Relaxed structures: In0.1875Ga0.8125As0.6875Sb0.3125/Al0.4375Ga0.5625As0.1875Sb0.8125 on InP(001)

Each layer is strained to the substrate's lattice, and an alloy is one quasirandom cell.

Bulk Al0.4375Ga0.5625As0.1875Sb0.8125, strained in its (001) plane (7 Al, 3 As, 9 Ga and 13 Sb atoms), relaxed in r2SCAN+rVV10:
32
Lattice="8.3226 0 0 0 8.3226 0 0 0 12.3818" pbc="T T T"
Al 0.011 4.165 0.745
Al 4.148 4.163 0.755
Al 0.116 8.316 0.837
Ga 4.063 8.314 0.831
Sb 6.236 0 2.337
Sb 2.077 4.169 2.337
As 2.088 8.313 2.312
Sb 6.242 4.162 2.353
Al 2.083 1.965 3.782
Ga 2.083 6.343 3.793
Ga 6.237 2.073 3.943
Ga 6.237 6.251 3.934
Sb 0.054 2.063 5.446
Sb 0.053 6.262 5.432
Sb 4.106 6.263 5.442
Sb 4.106 2.064 5.455
Al 0.125 4.169 7.029
Ga 4.051 4.17 7.014
Ga 0.093 8.317 7.034
Ga 4.064 8.318 7.042
As 2.09 4.167 8.511
Sb 6.233 4.172 8.506
As 2.078 8.318 8.499
Sb 6.242 8.321 8.498
Al 2.084 2.075 9.877
Ga 2.083 6.249 9.899
Al 6.236 2.067 10.09
Ga 6.235 6.265 10.075
Sb 0.063 2.055 11.577
Sb 4.097 2.052 11.589
Sb 0.047 6.265 11.561
Sb 4.111 6.265 11.573

A superlattice of the two layers (11 Al, 22 As, 33 Ga, 4 In and 26 Sb atoms), relaxed in r2SCAN:
96
Lattice="8.3226 0 0 0 8.3226 0 0 0 36.1748" pbc="T T T"
In 0.088 0.01 0.817
Ga 4.068 0.009 0.817
Ga 4.134 4.158 0.833
Ga 0.023 4.159 0.857
As 6.217 4.148 2.23
As 2.103 4.157 2.269
As 2.173 0.011 2.363
Sb 6.151 0.017 2.368
Ga 2.125 2.105 3.71
Ga 6.212 6.115 3.723
Ga 2.118 6.226 3.678
Ga 6.201 2.212 3.789
As 0.007 6.153 5.005
As 0.026 2.179 5.055
As 4.159 6.222 5.115
As 4.135 2.1 5.204
Ga 0.071 4.188 6.467
Ga 4.078 4.206 6.515
In 8.297 8.307 6.529
Ga 4.173 8.27 6.577
As 2.065 4.279 7.887
Sb 6.24 4.175 8.001
As 2.153 8.2 8
As 6.164 8.293 8.097
In 2.117 2.126 9.352
Ga 6.188 2.006 9.49
Ga 2.034 6.185 9.451
Ga 6.299 6.295 9.572
As 0.041 6.147 10.936
Sb 8.27 2.169 11.022
Sb 4.128 6.224 11.072
Sb 4.192 2.104 11.164
In 0.12 8.208 12.527
Ga 8.314 4.268 12.59
Ga 4.046 8.3 12.648
Ga 4.188 4.197 12.734
As 2.061 4.196 14.041
As 6.279 4.217 14.105
Sb 6.189 8.296 14.109
As 2.143 8.311 14.162
Ga 2.079 2.121 15.457
Ga 6.263 2.168 15.528
Ga 2.099 6.222 15.502
Ga 6.239 6.18 15.607
As 0.033 2.088 16.893
As 4.146 2.107 16.876
As 0.036 6.246 16.919
As 4.139 6.225 16.937
Al 0.02 4.163 18.248
Al 0.089 0.008 18.287
Ga 4.103 0.014 18.29
Al 4.152 4.152 18.27
As 2.088 0.004 19.748
Sb 6.247 0.013 19.836
Sb 2.08 4.157 19.841
Sb 6.251 4.153 19.856
Al 2.084 1.95 21.267
Ga 2.088 6.357 21.26
Ga 6.239 6.249 21.42
Ga 6.242 2.076 21.451
Sb 0.064 2.059 22.946
Sb 0.062 6.264 22.917
Sb 4.105 6.265 22.931
Sb 4.103 2.057 22.954
Al 0.128 4.171 24.527
Ga 4.048 4.168 24.514
Ga 0.098 8.312 24.53
Ga 4.067 8.314 24.547
Sb 6.25 -0.001 26.001
As 2.087 4.165 26.02
Sb 6.236 4.171 26.016
As 2.076 8.315 26.003
Al 2.078 2.07 27.388
Ga 2.08 6.25 27.411
Al 6.244 2.061 27.604
Ga 6.241 6.272 27.587
Sb 0.067 2.049 29.108
Sb 4.095 2.03 29.096
Sb 0.05 6.266 29.088
Sb 4.11 6.278 29.083
Al 4.146 4.158 30.613
Al 0.009 4.165 30.656
Al 0.126 8.312 30.765
Ga 4.051 8.31 30.759
Sb 2.101 4.166 32.219
Sb 6.214 4.161 32.229
As 2.084 8.303 32.279
Sb 6.236 8.321 32.255
Al 2.096 2.001 33.713
Ga 2.098 6.294 33.744
Ga 6.209 2.088 33.839
Ga 6.206 6.234 33.834
Sb 0.028 2.171 35.317
Sb 0.019 6.162 35.327
Sb 4.115 2.077 35.404
Sb 4.121 6.251 35.415
